Relaxed structures from a DFT study of W on Au's site at the intrinsic stacking fault on (111) in Au (Fm-3m)

They can include metastable forms and reference structures, such as a clean host or a free molecule. Learned potentials proposed many of the starting structures, and made any amorphous part.

A guest at one site (Au131W, net moment 1.8 μB), relaxed in r2SCAN:
132
Lattice="8.7494 -5.0515 0 0 10.1029 0 0 0 26.2413" pbc="T T T"
Au 5.834 -3.368 2.361
Au 1.458 -0.842 2.367
Au 4.372 -0.84 2.36
Au 7.292 -0.843 2.361
Au 0 1.684 2.367
Au 2.917 1.684 2.367
Au 5.832 1.684 2.361
Au 1.458 4.207 2.36
Au 4.374 4.209 2.361
Au 7.294 4.211 2.36
Au 0 6.736 2.361
Au 2.916 6.736 2.361
Au 7.292 -4.21 4.748
Au 2.916 -1.683 4.748
Au 5.835 -1.685 4.741
Au 1.458 0.842 4.749
Au 4.374 0.842 4.748
Au 7.291 0.842 4.74
Au 0 3.367 4.748
Au 2.916 3.367 4.748
Au 5.831 3.366 4.741
Au 1.458 5.896 4.741
Au 4.375 5.893 4.74
Au 0 8.42 4.748
Au 4.377 -2.528 7.119
Au 7.301 -2.532 7.142
Au -0.001 0 7.134
Au 2.917 0 7.134
Au 5.836 -0.001 7.119
Au 1.458 2.526 7.134
Au 4.365 2.52 7.142
Au 7.289 2.523 7.119
Au -0.001 5.055 7.119
Au 2.917 5.055 7.119
Au 5.829 5.05 7.119
Au 1.458 7.589 7.142
Au 4.408 -0.861 9.488
Au 1.458 -0.812 9.546
Au 7.306 -0.845 9.511
Au 0.026 1.669 9.546
Au 2.89 1.669 9.546
Au 5.823 1.672 9.511
Au 8.744 1.698 9.511
Au 1.458 4.248 9.488
Au 4.36 4.207 9.511
Au 7.258 4.19 9.488
Au 2.921 6.749 9.511
Au 5.843 6.724 9.511
Au 7.337 -4.22 11.897
Au 5.841 -1.689 11.896
Au 2.902 -1.639 11.897
W 1.458 0.842 11.893
Au 4.328 0.832 11.897
Au 7.291 0.842 11.898
Au 0.032 3.333 11.897
Au 2.884 3.333 11.897
Au 5.825 3.363 11.896
Au 1.458 5.903 11.896
Au 4.375 5.893 11.898
Au 0.014 8.464 11.897
Au 4.412 -0.864 14.318
Au 1.458 -0.803 14.257
Au 7.307 -0.848 14.297
Au 0.033 1.665 14.257
Au 2.883 1.665 14.257
Au 5.819 1.673 14.297
Au 8.747 1.701 14.297
Au 4.358 4.203 14.297
Au 7.254 4.188 14.318
Au 1.458 4.253 14.318
Au 5.847 6.724 14.297
Au 2.919 6.753 14.297
Au 7.295 -4.202 16.685
Au 5.831 -1.683 16.696
Au 8.745 -1.691 16.685
Au 1.458 0.842 16.691
Au 4.371 0.849 16.685
Au 7.291 0.842 16.687
Au 2.921 3.361 16.685
Au 5.835 3.369 16.696
Au 1.458 5.891 16.696
Au 4.375 5.893 16.687
Au 0.008 8.419 16.685
Au 2.908 8.419 16.685
Au 4.378 -2.527 19.073
Au 7.292 -2.526 19.075
Au 2.918 -0.001 19.068
Au 5.836 -0.002 19.073
Au 1.458 2.528 19.068
Au 4.374 2.525 19.075
Au 7.288 2.524 19.073
Au 5.83 5.049 19.073
Au 0 5.055 19.073
Au 2.916 5.055 19.073
Au 8.748 5.05 19.068
Au 1.458 7.578 19.075
Au 8.748 -3.367 21.452
Au 4.373 -0.841 21.451
Au 7.294 -0.841 21.457
Au 2.918 1.684 21.452
Au 5.832 1.681 21.457
Au 8.747 1.686 21.457
Au 1.458 4.208 21.451
Au 4.371 4.21 21.457
Au 7.293 4.21 21.451
Au 2.919 6.738 21.457
Au 5.834 6.732 21.457
Au 1.458 9.26 21.452
Au 7.293 -4.212 23.84
Au 2.917 -1.681 23.84
Au 5.833 -1.684 23.833
Au 1.458 0.842 23.83
Au 4.373 0.84 23.84
Au 7.291 0.842 23.84
Au 0.003 3.367 23.84
Au 2.914 3.367 23.84
Au 5.832 3.367 23.833
Au 1.458 5.894 23.833
Au 4.375 5.893 23.84
Au -0.001 8.422 23.84
Au 4.377 -2.525 26.22
Au 7.292 -2.526 26.218
Au 0.003 0.002 26.222
Au 2.913 0.002 26.222
Au 5.834 -0.002 26.22
Au 1.458 2.522 26.222
Au 4.373 2.525 26.218
Au 7.289 2.526 26.22
Au 5.832 5.049 26.22
Au 0.001 5.053 26.22
Au 2.915 5.053 26.22
Au 1.458 7.579 26.218

A guest at one site (Au131W, net moment 1.7 μB), relaxed in r2SCAN:
132
Lattice="8.7494 -5.0515 0 0 10.1029 0 0 0 26.2413" pbc="T T T"
Au 5.833 -3.368 2.353
Au 1.459 -0.841 2.368
Au 4.374 -0.841 2.368
Au 7.293 -0.843 2.358
Au 0.001 1.684 2.368
Au 2.916 1.684 2.372
Au 5.831 1.684 2.368
Au 1.459 4.208 2.368
Au 4.374 4.208 2.368
Au 7.289 4.209 2.358
Au 0 6.735 2.353
Au 2.916 6.737 2.358
Au 5.837 -1.689 4.735
Au 7.297 0.841 4.735
Au 8.746 3.363 4.735
Au 1.456 5.899 4.735
Au 4.377 5.899 4.735
Au 7.285 5.893 4.735
Au 2.916 -1.673 4.761
Au 1.458 0.842 4.758
Au 4.375 0.842 4.758
Au 0.01 3.362 4.761
Au 2.916 3.368 4.758
Au 5.823 3.362 4.761
Au 4.382 -2.508 7.132
Au 7.303 -2.541 7.132
Au 5.872 -0.023 7.101
Au 7.279 2.51 7.132
Au 0.019 5.049 7.132
Au 5.814 5.049 7.132
Au 8.71 5.029 7.101
Au 2.916 5.097 7.101
Au 1.451 7.595 7.132
Au 2.916 0.029 7.169
Au 1.483 2.511 7.169
Au 4.349 2.511 7.169
Au 5.833 -3.368 9.505
Au 1.48 -0.803 9.506
Au 4.353 -0.803 9.506
Au 7.291 -0.842 9.504
Au 0.045 1.683 9.506
W 2.916 1.684 9.501
Au 5.788 1.683 9.506
Au 1.481 4.171 9.506
Au 4.352 4.171 9.506
Au 7.291 4.21 9.504
Au 0 6.735 9.505
Au 2.916 6.735 9.504
Au 7.308 -4.194 11.888
Au 5.811 -1.677 11.888
Au 8.705 -1.658 11.919
Au 1.491 0.861 11.851
Au 4.342 0.861 11.851
Au 7.275 0.858 11.888
Au 2.916 3.33 11.851
Au 5.877 3.393 11.919
Au 1.453 5.871 11.888
Au 4.38 5.871 11.888
Au 0.022 8.426 11.888
Au 2.916 8.368 11.919
Au 5.833 -3.368 14.296
Au 1.456 -0.836 14.293
Au 4.377 -0.836 14.293
Au 7.287 -0.84 14.304
Au 0.004 1.679 14.293
Au 2.916 1.684 14.296
Au 5.829 1.679 14.293
Au 1.465 4.209 14.293
Au 4.368 4.209 14.293
Au 7.295 4.212 14.304
Au 0 6.735 14.296
Au 2.916 6.731 14.304
Au 5.835 -1.686 16.696
Au 8.748 -1.683 16.685
Au 1.458 0.842 16.687
Au 4.375 0.842 16.687
Au 7.294 0.842 16.696
Au 2.916 3.368 16.687
Au 5.835 3.369 16.685
Au 8.747 3.365 16.696
Au 1.457 5.896 16.696
Au 4.376 5.896 16.696
Au 7.288 5.893 16.696
Au 2.916 8.417 16.685
Au 4.376 -2.522 19.078
Au 7.294 -2.528 19.078
Au 0 0 19.07
Au 2.916 -0.002 19.067
Au 5.833 0 19.07
Au 1.457 2.527 19.067
Au 4.376 2.527 19.067
Au 7.289 2.523 19.078
Au 0.004 5.05 19.078
Au 2.916 5.051 19.07
Au 5.829 5.05 19.078
Au 1.457 7.581 19.078
Au 2.916 1.684 21.445
Au 5.833 -3.368 21.458
Au 1.458 -0.838 21.458
Au 4.375 -0.838 21.458
Au 7.291 -0.842 21.453
Au 0.003 1.682 21.458
Au 5.83 1.682 21.458
Au 1.462 4.208 21.458
Au 4.371 4.208 21.458
Au 7.292 4.21 21.453
Au 0 6.735 21.458
Au 2.916 6.735 21.453
Au 2.916 -1.682 23.836
Au 5.835 -1.683 23.839
Au 1.463 0.845 23.841
Au 4.37 0.845 23.841
Au 7.291 0.84 23.839
Au 0.001 3.367 23.836
Au 2.916 3.362 23.841
Au 5.832 3.367 23.836
Au 8.748 3.369 23.839
Au 1.46 5.894 23.839
Au 4.373 5.894 23.839
Au 7.291 5.891 23.839
Au 4.374 -2.524 26.22
Au 7.293 -2.526 26.22
Au 0.003 0.002 26.22
Au 2.916 0 26.229
Au 5.83 0.002 26.22
Au 1.458 2.526 26.229
Au 4.375 2.526 26.229
Au 7.289 2.525 26.22
Au 2.916 5.048 26.22
Au 0.001 5.05 26.22
Au 5.832 5.05 26.22
Au 1.459 7.579 26.22

A guest at one site (Au131W, net moment 1.6 μB), relaxed in r2SCAN:
132
Lattice="8.7494 -5.0515 0 0 10.1029 0 0 0 26.2413" pbc="T T T"
Au 5.842 -3.373 2.38
Au 1.458 -0.842 2.377
Au 4.381 -0.843 2.354
Au 7.289 -0.836 2.354
Au 0 1.684 2.377
Au 2.907 1.678 2.38
Au 5.829 1.679 2.354
Au 1.46 4.215 2.354
Au 4.368 4.209 2.354
Au 7.291 4.21 2.377
Au 0 6.746 2.38
Au 2.92 6.73 2.354
Au 2.956 -1.707 4.719
Au 5.794 3.345 4.719
Au 0 3.413 4.719
Au 7.317 -4.224 4.787
Au 5.853 -1.687 4.751
Au 1.433 0.827 4.787
Au 4.362 0.826 4.751
Au 7.284 0.861 4.751
Au 2.897 3.365 4.751
Au 1.465 5.912 4.751
Au 4.387 5.878 4.751
Au 0 8.449 4.787
Au 7.313 -2.564 7.123
Au 4.375 -2.526 7.123
W 0 0 7.123
Au 2.872 0 7.123
Au 5.833 0 7.123
Au 1.436 2.487 7.123
Au 4.375 2.526 7.123
Au 7.313 2.564 7.123
Au 0 5.051 7.123
Au 2.916 5.051 7.123
Au 5.877 5.051 7.123
Au 1.436 7.616 7.123
Au 5.794 -3.345 9.528
Au 7.284 -0.861 9.495
Au 1.432 -0.827 9.459
Au 4.362 -0.826 9.495
Au 0 1.654 9.459
Au 2.955 1.706 9.528
Au 5.853 1.687 9.495
Au 1.466 4.191 9.495
Au 4.387 4.225 9.495
Au 7.317 4.224 9.459
Au 0 6.69 9.528
Au 2.897 6.738 9.495
Au 7.292 -4.21 11.882
Au 2.905 -1.677 11.874
Au 5.827 -1.68 11.903
Au 1.457 0.841 11.882
Au 4.381 0.845 11.903
Au 7.291 0.835 11.903
Au 0 3.354 11.874
Au 2.922 3.371 11.903
Au 5.845 3.374 11.874
Au 1.459 5.887 11.903
Au 4.369 5.896 11.903
Au 0 8.42 11.882
Au 5.833 -3.368 14.303
Au 1.458 -0.842 14.293
Au 4.375 -0.845 14.3
Au 7.294 -0.84 14.3
Au 0 1.683 14.293
Au 2.917 1.684 14.303
Au 5.83 1.685 14.3
Au 1.456 4.212 14.3
Au 4.374 4.206 14.3
Au 7.292 4.21 14.293
Au 0 6.735 14.303
Au 2.92 6.736 14.3
Au 7.29 -4.209 16.688
Au 2.916 -1.684 16.687
Au 5.836 -1.683 16.696
Au 1.459 0.842 16.688
Au 4.373 0.839 16.696
Au 7.289 0.845 16.696
Au 0 3.367 16.687
Au 2.913 3.368 16.696
Au 5.833 3.368 16.687
Au 1.46 5.896 16.696
Au 4.376 5.89 16.696
Au 0 8.418 16.688
Au 4.374 -2.526 19.071
Au 7.295 -2.527 19.077
Au 0 0 19.064
Au 2.914 -0.002 19.077
Au 5.833 0 19.077
Au 1.455 2.524 19.077
Au 4.375 2.526 19.071
Au 7.291 2.529 19.077
Au 5.836 5.049 19.077
Au 0 5.051 19.071
Au 2.916 5.051 19.077
Au 1.459 7.581 19.077
Au 5.834 -3.368 21.454
Au 1.454 -0.839 21.46
Au 4.375 -0.844 21.457
Au 7.293 -0.841 21.457
Au 0 1.679 21.46
Au 2.915 1.683 21.454
Au 5.831 1.685 21.457
Au 1.456 4.211 21.457
Au 4.375 4.207 21.457
Au 7.296 4.212 21.46
Au 0 6.737 21.454
Au 2.918 6.736 21.457
Au 7.291 -4.209 23.847
Au 2.914 -1.682 23.838
Au 5.835 -1.685 23.838
Au 1.458 0.842 23.847
Au 4.372 0.841 23.838
Au 7.292 0.844 23.838
Au 0 3.365 23.838
Au 2.915 3.366 23.838
Au 5.836 3.369 23.838
Au 1.458 5.896 23.838
Au 4.377 5.893 23.838
Au 0 8.419 23.847
Au 4.376 -2.527 26.217
Au 7.292 -2.527 26.228
Au 0 0 26.231
Au 2.915 0 26.228
Au 5.833 0 26.213
Au 1.457 2.524 26.228
Au 4.373 2.525 26.217
Au 7.292 2.527 26.228
Au 0 5.053 26.217
Au 2.916 5.051 26.213
Au 5.835 5.052 26.228
Au 1.457 7.579 26.228

A guest at one site (Au131W, net moment 1.6 μB), relaxed in r2SCAN:
132
Lattice="8.7494 -5.0515 0 0 10.1029 0 0 0 26.2413" pbc="T T T"
Au 2.916 0.03 0.025
Au 1.484 2.511 0.025
Au 4.349 2.511 0.025
Au 5.833 -3.368 2.36
Au 1.481 -0.803 2.36
Au 4.352 -0.803 2.36
Au 7.291 -0.842 2.361
Au 0.045 1.684 2.36
W 2.916 1.684 2.36
Au 5.787 1.684 2.36
Au 1.481 4.17 2.36
Au 4.352 4.17 2.36
Au 7.291 4.21 2.361
Au 0 6.735 2.36
Au 2.916 6.735 2.361
Au 7.304 -4.194 4.733
Au 5.813 -1.681 4.733
Au 1.484 0.857 4.696
Au 4.349 0.857 4.696
Au 7.278 0.858 4.733
Au 2.916 3.338 4.696
Au 1.451 5.875 4.733
Au 4.382 5.875 4.733
Au 0.02 8.422 4.733
Au 8.71 -1.661 4.765
Au 5.873 3.391 4.765
Au 2.916 8.373 4.765
Au 7.285 -2.525 7.129
Au 0.01 0.006 7.103
Au 2.916 0 7.106
Au 5.823 0.006 7.103
Au 8.746 0.005 7.129
Au 1.458 2.526 7.106
Au 4.375 2.526 7.106
Au 7.297 2.526 7.129
Au 2.916 5.04 7.103
Au 5.837 5.056 7.129
Au 1.456 7.571 7.129
Au 4.377 7.571 7.129
Au 5.833 -3.368 9.511
Au 1.459 -0.84 9.496
Au 4.374 -0.84 9.496
Au 7.29 -0.841 9.505
Au 0.002 1.683 9.496
Au 2.916 1.684 9.494
Au 5.831 1.683 9.496
Au 1.46 4.208 9.496
Au 4.373 4.208 9.496
Au 7.293 4.21 9.505
Au 0 6.735 9.511
Au 2.916 6.734 9.505
Au 7.292 -4.211 11.896
Au 2.916 -1.68 11.895
Au 5.834 -1.683 11.896
Au 1.458 0.842 11.889
Au 4.375 0.842 11.889
Au 7.291 0.841 11.896
Au 0.003 3.366 11.895
Au 2.916 3.368 11.889
Au 5.83 3.366 11.895
Au 1.459 5.893 11.896
Au 4.374 5.893 11.896
Au -0.001 8.42 11.896
Au 5.833 -3.368 14.304
Au 1.458 -0.839 14.303
Au 4.375 -0.839 14.303
Au 7.291 -0.842 14.298
Au 0.002 1.682 14.303
Au 2.916 1.684 14.294
Au 5.831 1.682 14.303
Au 1.461 4.208 14.303
Au 4.372 4.208 14.303
Au 7.291 4.209 14.298
Au 0 6.735 14.304
Au 2.916 6.736 14.298
Au 2.916 -1.682 16.692
Au 5.835 -1.683 16.694
Au 1.462 0.844 16.698
Au 4.371 0.844 16.698
Au 7.291 0.839 16.694
Au 0.002 3.367 16.692
Au 2.916 3.363 16.698
Au 5.831 3.367 16.692
Au 8.747 3.369 16.694
Au 1.46 5.895 16.694
Au 4.373 5.895 16.694
Au 7.291 5.891 16.694
Au 4.374 -2.523 19.075
Au 7.293 -2.526 19.075
Au 0.002 0.001 19.075
Au 2.916 0 19.084
Au 5.831 0.001 19.075
Au 1.458 2.526 19.084
Au 4.375 2.526 19.084
Au 7.289 2.525 19.075
Au 0.002 5.05 19.075
Au 2.916 5.049 19.075
Au 5.831 5.05 19.075
Au 1.459 7.58 19.075
Au 5.833 -3.368 21.45
Au 0 6.735 21.45
Au 1.459 -0.841 21.465
Au 4.374 -0.841 21.465
Au 7.293 -0.843 21.454
Au 0.002 1.684 21.465
Au 2.916 1.684 21.468
Au 5.831 1.684 21.465
Au 1.459 4.208 21.465
Au 4.374 4.208 21.465
Au 7.289 4.209 21.454
Au 2.916 6.737 21.454
Au 5.837 -1.689 23.832
Au 7.298 0.841 23.832
Au 8.745 3.363 23.832
Au 1.456 5.899 23.832
Au 4.377 5.899 23.832
Au 7.285 5.892 23.832
Au 2.916 -1.673 23.859
Au 1.458 0.842 23.855
Au 4.375 0.842 23.855
Au 0.01 3.362 23.859
Au 2.916 3.368 23.855
Au 5.823 3.362 23.859
Au 4.382 -2.507 26.229
Au 7.304 -2.541 26.229
Au 5.873 -0.023 26.197
Au 7.278 2.51 26.229
Au 0.02 5.048 26.229
Au 5.813 5.048 26.229
Au 8.709 5.028 26.197
Au 2.916 5.098 26.197
Au 1.451 7.596 26.229

A guest at one site (Au131W, net moment 1.6 μB), relaxed in r2SCAN:
132
Lattice="8.7494 -5.0515 0 0 10.1029 0 0 0 26.2413" pbc="T T T"
Au 1.432 -0.827 2.314
Au 0 1.654 2.314
Au 7.317 4.225 2.314
Au 5.793 -3.345 2.383
Au 7.284 -0.861 2.351
Au 4.362 -0.826 2.351
Au 2.956 1.707 2.383
Au 5.853 1.687 2.351
Au 1.466 4.191 2.351
Au 4.387 4.225 2.351
Au 0 6.689 2.383
Au 2.896 6.738 2.351
Au 7.291 -4.21 4.725
Au 2.907 -1.678 4.722
Au 5.829 -1.679 4.748
Au 1.458 0.842 4.725
Au 4.381 0.843 4.748
Au 7.289 0.836 4.748
Au 0 3.356 4.722
Au 2.92 3.373 4.748
Au 5.843 3.373 4.722
Au 1.461 5.887 4.748
Au 4.368 5.894 4.748
Au 0 8.419 4.725
Au 4.373 -2.525 7.125
Au 7.292 -2.527 7.115
Au 0 0 7.112
Au 2.915 0 7.115
Au 5.833 0 7.13
Au 1.457 2.524 7.115
Au 4.376 2.527 7.125
Au 7.292 2.527 7.115
Au 0 5.05 7.125
Au 2.916 5.051 7.13
Au 5.835 5.051 7.115
Au 1.457 7.579 7.115
Au 5.836 -3.369 9.505
Au 1.458 -0.842 9.496
Au 4.373 -0.841 9.504
Au 7.292 -0.844 9.504
Au 0 1.684 9.496
Au 2.914 1.682 9.505
Au 5.834 1.685 9.504
Au 1.458 4.208 9.504
Au 4.377 4.21 9.504
Au 7.291 4.21 9.496
Au 0 6.738 9.505
Au 2.915 6.737 9.504
Au 7.295 -4.212 11.894
Au 2.916 -1.683 11.897
Au 5.832 -1.685 11.896
Au 1.455 0.84 11.894
Au 4.374 0.843 11.896
Au 7.293 0.841 11.896
Au 0 3.367 11.897
Au 2.918 3.367 11.896
Au 5.834 3.368 11.897
Au 1.457 5.893 11.896
Au 4.375 5.895 11.896
Au 0 8.423 11.894
Au 5.834 -3.368 14.302
Au 1.455 -0.84 14.304
Au 4.374 -0.843 14.302
Au 7.293 -0.841 14.302
Au 0 1.68 14.304
Au 2.916 1.683 14.302
Au 5.832 1.685 14.302
Au 1.457 4.21 14.302
Au 4.375 4.208 14.302
Au 7.295 4.212 14.304
Au 0 6.736 14.302
Au 2.918 6.736 14.302
Au 7.291 -4.21 16.702
Au 2.914 -1.682 16.694
Au 5.834 -1.685 16.694
Au 1.458 0.842 16.702
Au 4.373 0.841 16.694
Au 7.292 0.844 16.694
Au 0 3.364 16.694
Au 2.915 3.366 16.694
Au 5.836 3.369 16.694
Au 1.458 5.895 16.694
Au 4.377 5.893 16.694
Au 0 8.419 16.702
Au 4.376 -2.527 19.073
Au 7.292 -2.527 19.084
Au 0 0 19.086
Au 2.915 0 19.084
Au 5.833 0 19.069
Au 1.457 2.524 19.084
Au 4.373 2.525 19.073
Au 7.292 2.527 19.084
Au 0 5.053 19.073
Au 2.916 5.051 19.069
Au 5.835 5.052 19.084
Au 1.457 7.579 19.084
Au 5.843 -3.373 21.477
Au 1.458 -0.842 21.474
Au 4.381 -0.843 21.45
Au 7.289 -0.836 21.45
Au 0 1.684 21.474
Au 2.907 1.678 21.477
Au 5.829 1.679 21.45
Au 1.461 4.216 21.45
Au 4.368 4.209 21.45
Au 7.291 4.21 21.474
Au 0 6.746 21.477
Au 2.92 6.73 21.45
Au 2.956 -1.707 23.815
Au 5.853 -1.687 23.847
Au 4.362 0.826 23.847
Au 7.284 0.861 23.847
Au 5.793 3.345 23.815
Au 0 3.414 23.815
Au 2.896 3.365 23.847
Au 1.466 5.912 23.847
Au 4.387 5.878 23.847
Au 7.317 -4.225 23.884
Au 1.432 0.827 23.884
Au 0 8.449 23.884
Au 7.314 -2.565 26.22
Au 4.375 -2.526 26.22
W 0 0 26.22
Au 2.871 0 26.22
Au 5.833 0 26.22
Au 1.435 2.486 26.22
Au 4.375 2.526 26.22
Au 7.314 2.565 26.22
Au 0 5.051 26.22
Au 2.916 5.051 26.22
Au 5.879 5.051 26.22
Au 1.435 7.617 26.22
